Relaxed structures from a DFT study of one Ar atom in amorphous Nb2O5

They can include metastable forms, forms that only their symmetry keeps from distorting, and reference structures, such as a clean host or a free molecule. Many lattices were held, and may come from another functional. Learned potentials proposed many of the starting structures, and made any amorphous part.

A cell of the film with one added Ar (1 Ar, 30 Nb and 75 O atoms), relaxed in r2SCAN+rVV10:
106
Lattice="11.7653 0.346 0.4624 0.3379 11.7713 0.1932 0.4582 0.1955 11.7374" pbc="T T T"
O 2.027 7.285 0.277
O 4.161 9.082 0.542
O 4.395 5.993 0.877
O 6.876 7.906 0.9
Nb 3.663 10.805 0.966
O 4.161 2.162 1.098
O 2.59 4.12 1.188
O 8.595 5.175 1.198
Nb 3.339 7.609 1.563
O 8.671 0.892 1.814
Nb 4.399 4.13 1.75
O 2.125 0.339 1.936
O 11.398 7.379 2
O 11.714 12.001 1.968
Nb 2.22 2.237 2.095
O 8.893 7.653 2.113
O 2.356 9.508 2.197
O 4.815 11.045 2.448
O 7.139 3.43 2.733
Nb 0.875 10.545 2.739
O 5.006 7.74 2.775
Nb 7.088 8.22 2.807
O 7.165 10.051 2.781
O 0.576 2.547 2.885
O 2.255 7.068 3.008
Nb 8.327 4.899 3.076
Nb 8.244 1.857 3.249
O 3.447 2.893 3.254
O 9.628 3.231 3.283
O 4.724 5.088 3.346
O 11.204 9.675 3.385
O 6.366 1.105 3.521
O 7.078 6.225 3.495
Nb 10.364 7.943 3.527
O 10.021 5.717 3.728
Nb 6.072 11.217 3.933
O 1 5.004 4.185
Nb 11.237 4.188 4.316
O 8.669 8.402 4.405
O 1.046 11.198 4.421
Nb 5.072 6.563 4.519
O 8.736 0.774 4.693
Nb 1.49 6.717 4.792
O 6.159 8.295 4.768
O 11.378 7.528 5.022
O 8.119 4.321 5.103
O 3.434 6.893 5.237
O 4.609 11.439 5.178
O 7.275 10.618 5.382
O 1.401 8.688 5.51
O 10.893 3.634 5.886
O 5.81 5.715 6.01
Nb 7.568 8.616 6.217
Nb 0.779 10.239 6.246
O 10.757 10.857 6.519
Nb 7.533 5.017 6.636
O 8.167 6.821 6.628
Nb 8.82 11.603 6.561
O 1.342 6.088 6.669
O 2.215 11.546 6.809
Nb 4.024 11.799 6.906
O 6.376 3.29 7.068
O 9.382 1.338 7.245
O 8.621 9.754 7.247
O 7.072 0.63 7.314
O 4.036 1.724 7.394
O 6.143 8.481 7.448
O 3.647 4.553 7.637
O 8.555 4.083 7.961
O 3.596 7.307 7.954
O 4.701 10.519 7.993
O 0.837 9.758 8.13
Nb 8.012 2.25 8.173
Nb 4.819 3.286 8.217
Nb 2.237 5.908 8.257
Ar 10.497 7.591 8.311
Nb 4.663 8.582 8.698
O 1.563 4.224 9.149
O 5.849 4.941 9.093
O 6.283 2.24 9.383
O 1.279 6.886 9.496
O 0.54 0.166 9.692
O 3.207 9.394 9.678
O 8.823 1.931 9.8
Nb 1.484 10.095 9.88
O 3.99 2.941 10.045
O 5.419 7.68 10.125
O 3.585 5.514 10.348
Nb 5.754 5.818 10.671
Nb 2.398 4.164 10.784
O 7.618 6.233 10.753
Nb 5.541 1.964 11.17
O 10.464 7.402 11.341
O 9.756 11.22 11.341
O 5.026 12.037 11.366
Nb 0.713 0.892 11.45
Nb 9.11 1.096 11.514
O 0.939 5.19 11.548
Nb 0.641 7.061 11.465
O 12.296 9.401 11.477
O 2.413 11.117 11.588
O 10.825 2.062 11.7
O 1.887 2.375 11.743
O 7.167 1.429 11.822
O 5.935 4.122 11.788
Nb 8.811 6.998 12.035

A cell of the film (30 Nb and 75 O atoms), relaxed in r2SCAN+rVV10:
105
Lattice="11.7653 0.346 0.4624 0.3379 11.7713 0.1932 0.4582 0.1955 11.7374" pbc="T T T"
O 2.001 7.233 0.292
O 4.157 9.012 0.537
O 4.393 5.952 0.881
O 6.98 7.878 0.877
Nb 3.658 10.744 0.96
O 4.16 2.11 1.087
O 8.57 4.972 1.093
O 2.603 4.07 1.193
Nb 3.329 7.553 1.556
O 8.662 0.999 1.827
Nb 4.408 4.079 1.767
O 2.126 0.283 1.914
O 11.697 11.958 1.946
O 11.332 7.354 1.971
Nb 2.236 2.176 2.088
O 8.815 7.181 2.235
O 2.348 9.454 2.176
O 4.825 10.984 2.42
Nb 0.845 10.475 2.704
O 7.127 3.516 2.777
O 5.028 7.689 2.77
Nb 7.056 8.112 2.806
O 7.166 9.947 2.762
O 0.597 2.493 2.89
Nb 8.405 5.02 3.016
O 2.252 7.027 3.021
O 9.641 3.296 3.244
Nb 8.205 1.963 3.262
O 3.47 2.823 3.25
O 6.362 1.072 3.441
O 4.649 5.064 3.363
O 11.181 9.608 3.357
O 6.997 6.147 3.566
Nb 10.357 7.852 3.557
O 10.083 5.695 3.828
Nb 6.11 11.175 3.891
O 0.982 4.973 4.223
Nb 11.254 4.101 4.349
O 8.648 8.349 4.35
O 1.034 11.144 4.375
Nb 5.067 6.509 4.555
O 8.681 0.869 4.724
Nb 1.497 6.686 4.803
O 6.143 8.247 4.796
O 11.379 7.534 5.046
O 8.166 4.321 5.078
O 4.649 11.403 5.144
O 3.418 6.842 5.273
O 7.307 10.586 5.343
O 1.421 8.662 5.505
O 10.932 3.49 5.902
O 5.812 5.671 6.038
Nb 7.57 8.577 6.226
Nb 0.783 10.215 6.222
O 10.762 10.84 6.468
Nb 8.83 11.594 6.537
Nb 7.564 4.98 6.614
O 8.202 6.796 6.634
O 1.295 6.067 6.689
O 2.218 11.528 6.743
Nb 4.032 11.755 6.861
O 6.385 3.261 7.057
O 8.645 9.721 7.215
O 7.073 0.593 7.3
O 9.393 1.277 7.29
O 4.049 1.674 7.364
O 6.164 8.45 7.473
O 3.613 4.497 7.63
O 8.571 4.033 7.936
O 3.588 7.251 7.961
O 4.666 10.461 7.956
O 0.839 9.742 8.109
Nb 8.008 2.209 8.178
Nb 4.813 3.243 8.193
Nb 2.211 5.863 8.254
Nb 4.653 8.533 8.696
O 5.814 4.887 9.08
O 1.544 4.182 9.16
O 6.265 2.189 9.364
O 1.243 6.842 9.491
O 3.198 9.345 9.673
O 8.807 1.935 9.818
Nb 1.476 10.055 9.871
O 0.871 11.896 9.873
O 3.976 2.901 10.027
O 5.403 7.631 10.126
O 3.568 5.475 10.351
Nb 5.709 5.757 10.658
O 7.587 6.16 10.713
Nb 2.39 4.112 10.787
Nb 5.521 1.906 11.153
O 10.431 7.326 11.315
O 5.008 11.979 11.349
Nb 0.708 0.852 11.437
O 9.769 11.239 11.404
Nb 9.109 1.119 11.542
O 12.277 9.35 11.456
O 0.937 5.152 11.557
O 2.4 11.061 11.575
O 10.846 2.062 11.682
O 1.896 2.329 11.743
O 7.147 1.391 11.812
O 5.916 4.081 11.779
Nb 12.383 7.363 11.912
Nb 8.797 6.848 11.991

A cell of the film (30 Nb and 75 O atoms), relaxed in r2SCAN+rVV10:
105
Lattice="11.7653 0.346 0.4624 0.3379 11.7713 0.1932 0.4582 0.1955 11.7374" pbc="T T T"
O 2.013 7.25 0.267
O 4.156 9.043 0.538
O 4.382 5.956 0.873
O 6.862 7.861 0.897
Nb 3.659 10.768 0.965
O 4.147 2.126 1.091
O 2.573 4.083 1.181
O 8.596 5.143 1.194
Nb 3.324 7.571 1.551
Nb 4.383 4.091 1.745
O 8.667 0.845 1.805
O 2.123 0.3 1.934
O 11.383 7.342 1.979
O 11.713 11.97 1.965
Nb 2.208 2.199 2.087
O 8.886 7.625 2.1
O 2.35 9.47 2.192
O 4.814 11.003 2.447
O 7.141 3.38 2.734
Nb 0.87 10.507 2.734
O 4.996 7.697 2.779
Nb 7.079 8.175 2.804
O 7.165 10.008 2.781
O 0.568 2.502 2.885
O 2.245 7.029 3
Nb 8.325 4.85 3.07
Nb 8.244 1.803 3.244
O 3.434 2.859 3.246
O 9.624 3.182 3.286
O 4.731 5.041 3.341
O 11.197 9.637 3.375
O 6.367 1.055 3.524
O 7.079 6.18 3.483
Nb 10.359 7.904 3.515
O 10.021 5.674 3.712
Nb 6.071 11.168 3.935
O 0.998 4.96 4.18
Nb 11.231 4.147 4.314
O 8.666 8.346 4.404
O 1.047 11.16 4.417
Nb 5.073 6.519 4.514
O 8.739 0.714 4.682
Nb 1.484 6.674 4.781
O 6.165 8.246 4.769
O 11.373 7.489 5.007
O 8.129 4.298 5.107
O 3.428 6.822 5.233
O 4.608 11.395 5.181
O 7.278 10.565 5.385
O 1.405 8.646 5.494
O 10.89 3.598 5.887
O 5.833 5.693 6.01
Nb 7.585 8.552 6.224
Nb 0.778 10.192 6.237
O 10.758 10.814 6.501
Nb 7.545 4.981 6.647
Nb 8.815 11.546 6.552
O 1.3 6.06 6.664
O 8.213 6.778 6.676
O 2.221 11.482 6.821
Nb 4.029 11.754 6.91
O 6.368 3.256 7.062
O 9.369 1.29 7.227
O 8.641 9.692 7.245
O 7.061 0.575 7.301
O 4.029 1.685 7.391
O 6.145 8.424 7.444
O 3.631 4.52 7.627
O 3.577 7.27 7.945
O 8.55 4.024 7.965
O 4.722 10.478 7.991
O 0.808 9.694 8.118
Nb 7.997 2.193 8.162
Nb 4.806 3.256 8.207
Nb 2.208 5.875 8.241
Nb 4.658 8.538 8.684
O 1.55 4.192 9.139
O 5.836 4.901 9.09
O 6.268 2.196 9.373
O 1.245 6.857 9.474
O 3.199 9.364 9.654
O 8.807 1.854 9.784
Nb 1.472 10.05 9.857
O 0.882 11.892 9.866
O 3.978 2.908 10.037
O 5.405 7.641 10.119
O 3.57 5.481 10.345
Nb 5.74 5.78 10.668
Nb 2.387 4.13 10.774
O 7.602 6.191 10.755
Nb 5.533 1.928 11.163
O 10.445 7.373 11.305
O 9.731 11.156 11.345
Nb 0.711 0.845 11.438
O 5.018 12 11.364
Nb 9.098 1.036 11.505
O 0.927 5.16 11.532
O 12.292 9.371 11.475
O 2.408 11.078 11.584
O 10.815 1.997 11.677
O 1.872 2.337 11.736
O 7.158 1.395 11.817
O 5.922 4.084 11.785
Nb 12.385 7.376 11.908
Nb 8.803 6.963 12.026
